Relaxed surfaces of SrCaMgSiGeO7 (P21)

Miller indices refer to the conventional cell with roughly a = 8.0 Å, b = 8.0 Å, c = 5.1 Å, beta = 90.3°. A slab's termination, or an adsorbate's site, needn't be the most stable one. Unless it was free, the lattice is the bulk crystal's, which may come from another functional.

A (10-1) slab (6 Ca, 6 Ge, 6 Mg, 42 O, 6 Si and 6 Sr atoms), relaxed in r2SCAN+rVV10 with the first 34 atoms held:
72
Lattice="7.9895 0 0 0 9.394 0 0 0 29.9691" pbc="T T F"
O 1.134 2.057 12.039
Ge 5.137 0.108 12.154
O 4.669 1.787 12.202
O 2.893 6.784 12.254
Sr 1.327 4.72 12.467
Sr 5.322 5.892 13.163
O 6.888 3.827 13.376
O 0.675 8.824 13.427
Ge 1.142 1.109 13.475
O 5.128 8.554 13.59
Mg 4.008 2.312 13.935
O 3.359 4.116 13.892
O 2.592 1.107 14.456
Ca 2.635 8.085 14.567
O 7.923 1.699 14.658
Si 6.865 2.983 14.74
O 1.496 5.667 14.822
O 5.491 2.219 15.147
Si 2.87 4.903 15.229
O 3.928 6.187 15.311
Ca 6.63 9.195 15.403
O 6.586 6.778 15.513
Mg 0.014 5.574 16.035
O 7.354 3.769 16.077
O 1.134 8.726 16.379
Ge 5.137 6.776 16.494
O 4.669 8.455 16.542
O 2.893 4.058 16.593
Sr 1.327 1.994 16.806
Sr 5.322 3.166 17.502
O 6.888 1.102 17.715
O 0.675 6.099 17.767
Ge 1.142 7.778 17.815
O 5.128 5.828 17.93
O 1.516 4.838 7.838
Sr 1.106 7.097 8.271
O 0.793 2.03 9.017
Ge 1.261 3.684 9.062
O 7.016 6.562 9.118
O 3.191 6.735 9.569
Mg 3.946 5.024 9.745
O 2.727 3.63 10.113
O 0.07 4.369 10.315
Ca 2.465 1.338 10.409
Si 6.957 5.633 10.389
O 1.507 8.43 10.485
O 5.572 4.814 10.704
Si 2.889 7.636 10.878
O 3.952 8.903 10.953
Ca 6.812 2.548 11.257
O 6.684 0.251 11.371
Mg 7.972 8.253 11.682
O 7.371 6.401 11.782
O 3.376 1.484 18.187
Mg 3.977 9.027 18.287
O 2.689 7.634 18.598
Ca 2.817 5.338 18.712
O 7.947 8.377 19.016
Si 6.883 0.25 19.092
O 1.577 3.072 19.265
O 5.501 8.85 19.484
Si 2.962 2.253 19.58
Ca 6.46 6.547 19.56
O 4.065 3.517 19.655
O 6.721 4.256 19.857
Mg 7.94 2.862 20.224
O 7.186 1.15 20.4
O 3.022 1.323 20.851
Ge 5.256 4.202 20.907
O 4.787 5.856 20.952
Sr 5.101 0.789 21.698
O 5.511 3.047 22.132

A (101) slab (6 Ca, 6 Ge, 6 Mg, 42 O, 6 Si and 6 Sr atoms), relaxed in r2SCAN+rVV10 with the first 30 atoms held:
72
Lattice="7.9895 0 0 0 9.5325 0 0 0 29.3498" pbc="T T F"
O 6.888 4.135 11.976
O 5.128 9.108 12.038
Ca 6.63 1.491 12.204
Ca 2.635 0.27 12.869
O 1.134 2.186 13.035
O 7.354 6.57 13.147
O 2.893 7.159 13.097
O 4.669 2.222 13.349
Si 6.865 5.027 13.31
Mg 4.008 4.016 13.587
O 5.491 5.081 14.174
Sr 5.322 7.618 14.285
O 7.923 4.422 14.444
O 6.586 0.592 14.45
Ge 1.142 3.101 14.492
O 3.928 0.163 14.905
Ge 5.137 1.484 14.857
O 2.592 3.993 14.9
Sr 1.327 6.499 15.064
O 1.496 9.036 15.176
Mg 0.014 0.568 15.762
O 0.675 2.363 16.001
Si 2.87 9.09 16.04
O 3.359 7.547 16.203
O 5.128 2.399 16.315
O 6.888 6.958 16.253
Ca 6.63 4.314 16.481
Ca 2.635 3.094 17.146
O 1.134 5.009 17.312
O 2.893 0.45 17.373
O 6.71 1.449 7.679
Ca 6.903 8.862 8.077
O 0.981 8.95 8.744
Si 6.807 2.407 8.938
O 7.471 3.866 8.959
O 4.854 9.085 9.103
Mg 4.061 1.229 9.399
O 5.331 2.574 9.685
Ge 1.055 0.368 10.141
Sr 5.547 4.937 10.147
O 7.681 1.571 10.161
O 6.593 7.317 10.155
O 2.469 1.383 10.418
O 3.918 6.887 10.609
Ge 5.117 8.182 10.569
Sr 1.181 3.682 10.832
O 1.432 6.083 11.075
Mg 0.057 7.328 11.479
Si 2.882 6.254 11.75
O 0.74 9.138 11.69
O 3.455 4.72 11.876
O 7.45 9.397 17.474
Si 6.877 7.863 17.6
O 4.735 4.979 17.66
Mg 4.051 6.79 17.871
O 5.426 8.035 18.275
Sr 5.176 0.903 18.518
O 7.913 7.23 18.741
Ge 1.122 5.935 18.78
O 6.464 3.202 18.932
O 3.686 3.014 19.188
Ge 5.05 4.216 19.209
O 2.599 6.8 19.194
Sr 1.552 9.18 19.203
O 1.336 2.011 19.665
Mg 0.066 3.355 19.95
O 0.859 5.032 20.247
O 3.477 0.718 20.391
Si 2.812 2.177 20.412
O 4.975 5.167 20.606
Ca 2.909 5.255 21.273
O 2.715 3.136 21.671

A (001) slab (4 Ca, 4 Ge, 4 Mg, 28 O, 4 Si and 4 Sr atoms), relaxed in r2SCAN+rVV10:
48
Lattice="7.956 0 0 0 7.9895 0 0 0 25.5916" pbc="T T F"
Sr 0.613 1.209 8.071
Ca 3.067 6.774 8.286
O 2.933 1.009 8.799
O 0.899 6.953 8.962
O 3.266 4.729 9.096
O 6.551 1.486 9.207
O 5.053 6.685 9.185
O 6.04 4.076 9.257
O 0.505 3.121 9.352
Si 6.948 2.899 9.933
Ge 4.791 5.097 9.907
Mg 5.91 0.032 10.255
Mg 1.914 4.013 10.258
Ge 3.1 1.156 10.522
Si 0.811 6.859 10.574
O 1.956 7.913 11.185
O 1.237 5.475 11.283
O 7.393 7.353 11.259
O 4.52 0.681 11.397
O 2.616 2.6 11.357
O 6.847 2.892 11.546
O 4.701 5.103 11.64
Ca 4.555 2.651 12.744
Sr 0.575 1.312 12.839
Sr 7.134 5.306 12.753
Ca 3.154 6.646 12.848
O 3.008 1.108 13.951
O 0.862 6.886 14.046
O 3.189 4.676 14.194
O 5.093 6.595 14.235
O 6.472 1.481 14.309
O 0.316 3.358 14.333
O 5.753 3.919 14.406
Si 6.898 2.864 15.018
Ge 4.609 5.151 15.07
Mg 5.795 0.018 15.334
Mg 1.799 4.027 15.337
Ge 2.918 1.102 15.684
Si 0.761 6.894 15.659
O 7.204 7.115 16.24
O 1.669 0.081 16.334
O 2.656 2.691 16.407
O 1.158 5.481 16.385
O 4.444 0.735 16.495
O 6.81 2.958 16.629
O 4.776 5.004 16.793
Ca 4.643 2.779 17.306
Sr 7.096 5.204 17.521

A (10-1) slab (10 Ca, 10 Ge, 10 Mg, 70 O, 10 Si and 10 Sr atoms), relaxed in r2SCAN+rVV10 with the first 48 atoms held:
120
Lattice="7.9895 0 0 0 9.394 0 0 0 38.648" pbc="T T F"
O 5.491 2.219 15.147
Si 2.87 4.903 15.229
O 3.928 6.187 15.311
Ca 6.63 9.195 15.403
O 6.586 6.778 15.513
Mg 0.014 5.574 16.035
O 7.354 3.769 16.077
O 1.134 8.726 16.379
Ge 5.137 6.776 16.494
O 4.669 8.455 16.542
O 2.893 4.058 16.593
Sr 1.327 1.994 16.806
Sr 5.322 3.166 17.502
O 6.888 1.102 17.715
O 0.675 6.099 17.767
Ge 1.142 7.778 17.815
O 5.128 5.828 17.93
O 3.359 1.391 18.231
Mg 4.008 8.98 18.274
O 2.592 7.776 18.795
Ca 2.635 5.359 18.906
O 7.923 8.368 18.998
Si 6.865 0.257 19.08
O 1.496 2.941 19.162
O 5.491 8.887 19.486
Si 2.87 2.177 19.568
O 3.928 3.461 19.65
Ca 6.63 6.469 19.742
O 6.586 4.053 19.853
O 7.354 1.044 20.417
Mg 0.014 2.848 20.374
O 1.134 6 20.718
Ge 5.137 4.051 20.833
O 2.893 1.333 20.933
O 4.669 5.73 20.881
Sr 1.327 8.663 21.146
Sr 5.322 0.44 21.842
O 0.675 3.373 22.106
O 6.888 7.77 22.055
Ge 1.142 5.052 22.154
O 5.128 3.103 22.269
Mg 4.008 6.255 22.613
O 3.359 8.059 22.571
O 2.592 5.05 23.135
Ca 2.635 2.634 23.245
O 7.923 5.642 23.337
Si 6.865 6.926 23.419
O 1.496 0.216 23.501
O 1.198 4.707 7.705
Sr 1.099 7.003 8.078
Ge 1.215 3.702 9.069
O 3.283 6.799 9.136
O 0.598 2.103 9.342
O 7.136 6.81 9.288
O 2.784 3.634 9.928
Mg 3.919 5.168 10.007
O 0.205 4.556 10.372
O 1.659 8.428 10.386
Ca 2.521 1.405 10.512
Si 7.044 5.764 10.463
Si 3.061 7.609 10.524
O 5.682 4.894 10.706
O 4.164 8.819 10.738
Ca 7.004 2.588 11.162
O 6.788 0.328 11.587
Mg 0.12 8.294 11.584
O 3.208 6.443 11.67
O 7.428 6.486 11.899
Ge 5.14 0.093 12.075
O 4.455 1.715 12.084
O 1.208 2.21 12.211
Sr 1.401 4.818 12.495
Sr 5.355 5.891 13.129
O 1.037 8.818 13.287
O 6.896 3.777 13.371
Ge 1.213 1.128 13.549
O 4.975 8.57 13.554
Mg 4.032 2.331 13.882
O 3.405 4.148 13.89
O 2.599 1.243 14.621
O 7.897 1.625 14.675
Si 6.876 2.957 14.746
Ca 2.824 8.271 14.728
O 1.497 5.659 14.827
O 5.491 6.17 23.821
Ca 6.818 3.558 23.92
Si 2.881 8.872 23.902
O 3.902 0.809 23.973
O 6.593 1.192 24.027
Mg 0.037 0.104 24.766
O 7.4 7.681 24.758
Ge 5.207 1.306 25.099
O 0.98 3.259 25.094
O 2.902 8.051 25.277
O 5.032 3.011 25.361
Sr 1.361 5.937 25.519
Sr 5.395 7.01 26.153
O 5.203 0.224 26.437
O 0.46 0.719 26.564
Ge 1.145 2.341 26.573
O 3.433 5.342 26.749
O 7.203 5.385 26.978
O 2.793 2.107 27.061
Mg 4.115 3.534 27.064
Ca 3.009 9.241 27.486
O 0.169 3.01 27.91
O 1.687 6.935 27.942
Ca 6.516 1.029 28.136
Si 7.056 4.22 28.124
Si 3.049 6.065 28.185
O 5.653 3.401 28.262
O 4.2 7.272 28.276
Mg 7.914 6.661 28.641
O 6.779 8.194 28.72
O 4.592 0.332 29.306
O 3.141 5.018 29.36
O 7.278 5.03 29.512
Ge 5.21 8.126 29.579
Sr 5.093 4.826 30.57
O 5.193 7.121 30.943

A (101) slab (10 Ca, 10 Ge, 10 Mg, 70 O, 10 Si and 10 Sr atoms), relaxed in r2SCAN+rVV10 with the first 48 atoms held:
120
Lattice="7.9895 0 0 0 9.5325 0 0 0 37.9027" pbc="T T F"
O 3.928 0.163 14.905
Ge 5.137 1.484 14.857
O 2.592 3.993 14.9
Sr 1.327 6.499 15.064
O 1.496 9.036 15.176
Mg 0.014 0.568 15.762
O 0.675 2.363 16.001
Si 2.87 9.09 16.04
O 3.359 7.547 16.203
O 5.128 2.399 16.315
O 6.888 6.958 16.253
Ca 6.63 4.314 16.481
Ca 2.635 3.094 17.146
O 1.134 5.009 17.312
O 2.893 0.45 17.373
O 7.354 9.394 17.423
O 4.669 5.046 17.625
Si 6.865 7.851 17.586
Mg 4.008 6.84 17.864
O 5.491 7.905 18.45
Sr 5.322 0.909 18.562
O 6.586 3.416 18.727
O 7.923 7.245 18.721
Ge 1.142 5.924 18.769
Ge 5.137 4.307 19.134
O 3.928 2.987 19.182
O 2.592 6.816 19.176
Sr 1.327 9.323 19.341
O 1.496 2.327 19.453
Mg 0.014 3.392 20.039
Si 2.87 2.381 20.317
O 0.675 5.186 20.277
O 6.888 0.249 20.529
O 3.359 0.838 20.479
O 5.128 5.223 20.591
Ca 6.63 7.138 20.757
Ca 2.635 5.917 21.422
O 2.893 3.274 21.65
O 1.134 7.832 21.588
O 7.354 2.685 21.7
Si 6.865 1.142 21.862
O 4.669 7.869 21.902
Mg 4.008 0.131 22.14
O 5.491 1.196 22.727
Sr 5.322 3.732 22.838
O 7.923 0.536 22.997
O 6.586 6.239 23.003
Ge 1.142 8.748 23.045
O 6.909 1.568 7.634
Ca 6.892 8.989 7.874
Si 6.835 2.465 8.935
O 0.841 8.844 8.85
O 4.853 9.068 8.882
O 7.487 3.93 9.05
O 5.326 2.589 9.596
Mg 4.191 1.111 9.84
Ge 0.977 0.359 10.168
O 7.658 1.61 10.19
Sr 5.535 4.91 10.203
O 6.507 7.259 10.212
Ge 5.039 8.173 10.366
O 2.407 1.334 10.487
O 3.814 6.91 10.515
Sr 1.174 3.675 10.854
O 1.398 6.071 11.249
Mg 7.986 7.332 11.465
O 4.864 9.444 11.58
O 0.625 9.156 11.744
Si 2.907 6.273 11.753
O 3.512 4.75 11.869
O 6.862 4.061 12.1
Ca 6.702 1.463 12.276
Ca 2.611 0.259 12.817
O 1.104 2.191 13.056
O 7.222 6.593 13.124
O 3.05 7.185 13.09
O 4.676 2.215 13.348
Si 6.842 5.035 13.374
Mg 4.019 4.017 13.574
O 5.495 5.032 14.286
Sr 5.277 7.568 14.36
O 6.568 0.547 14.457
Ge 1.137 3.118 14.502
O 7.958 4.48 14.476
O 2.573 0.152 23.445
O 3.963 5.752 23.426
Ge 5.132 7.113 23.4
Sr 1.282 2.664 23.543
O 1.501 5.2 23.617
Mg 0.024 6.215 24.328
Si 2.848 5.197 24.529
O 0.681 8.017 24.554
O 7.045 3.047 24.813
O 3.227 3.639 24.779
O 5.098 8.041 24.847
Ca 6.605 0.44 25.086
Ca 2.708 8.769 25.627
O 2.867 6.171 25.802
O 7.506 5.482 26.034
Si 6.902 3.959 26.149
O 4.619 1.076 26.158
O 0.869 0.788 26.323
Mg 3.991 2.9 26.438
O 5.392 4.161 26.654
Sr 5.169 6.556 27.049
O 7.808 3.322 27.388
O 6.401 8.898 27.416
Ge 1.044 2.058 27.536
Ge 4.972 0.34 27.735
O 2.512 2.972 27.69
Sr 1.54 5.321 27.699
O 3.663 8.622 27.713
Mg 0.196 9.121 28.063
O 1.331 7.643 28.307
O 3.492 6.301 28.853
O 0.858 1.163 29.02
Si 2.841 7.766 28.968
O 4.835 1.387 29.052
Ca 2.897 1.243 30.029
O 2.915 8.663 30.268

A (001) slab (6 Ca, 6 Ge, 6 Mg, 42 O, 6 Si and 6 Sr atoms), relaxed in r2SCAN+rVV10 with the first 28 atoms held:
72
Lattice="7.956 0 0 0 7.9895 0 0 0 30.7154" pbc="T T F"
Ca 4.548 2.635 12.748
Sr 0.557 1.327 12.824
Sr 7.152 5.322 12.768
Ca 3.161 6.63 12.843
O 3.022 1.134 13.918
O 0.81 6.888 14.072
O 3.16 4.669 14.202
O 6.435 1.496 14.281
O 0.286 3.359 14.347
O 5.126 6.586 14.254
O 5.733 3.928 14.408
Si 6.853 2.87 15.039
Ge 4.593 5.137 15.077
Mg 5.852 0.014 15.348
Mg 1.775 4.008 15.367
Ge 3.034 1.142 15.638
Si 0.773 6.865 15.676
O 1.894 7.923 16.308
O 1.192 5.491 16.434
O 7.341 7.354 16.368
O 4.467 0.675 16.514
O 2.501 2.592 16.461
O 6.817 2.893 16.643
O 4.605 5.128 16.798
Sr 0.475 1.327 17.947
Ca 4.465 2.635 17.872
Sr 7.069 5.322 17.892
Ca 3.079 6.63 17.967
Sr 0.622 1.213 8.067
Ca 3.072 6.773 8.28
O 2.936 1.007 8.797
O 0.908 6.956 8.968
O 3.264 4.736 9.099
O 6.564 1.487 9.204
O 5.059 6.688 9.18
O 0.504 3.142 9.328
O 6.027 4.072 9.25
Si 6.953 2.907 9.921
Ge 4.79 5.103 9.909
Mg 5.916 0.034 10.251
Mg 1.91 4.018 10.256
Ge 3.102 1.157 10.519
Si 0.821 6.863 10.579
O 1.963 7.915 11.196
O 2.61 2.6 11.349
O 1.249 5.482 11.293
O 7.4 7.358 11.26
O 4.524 0.684 11.39
O 6.863 2.899 11.533
O 4.699 5.118 11.641
O 2.928 1.123 19.074
O 0.764 6.894 19.182
O 3.102 4.679 19.326
O 6.378 1.488 19.422
O 5.017 6.595 19.367
O 0.226 3.364 19.455
O 5.664 3.921 19.519
Si 6.806 2.868 20.137
Ge 4.525 5.152 20.196
Mg 5.716 0.023 20.459
Mg 1.711 4.029 20.465
Ge 2.837 1.108 20.806
Si 0.674 6.902 20.795
O 7.123 7.137 21.388
O 1.6 0.077 21.465
O 2.568 2.693 21.535
O 1.062 5.482 21.512
O 4.363 0.742 21.616
O 6.718 2.962 21.748
O 4.691 5.002 21.919
Ca 4.554 2.778 22.436
Sr 7.005 5.208 22.648
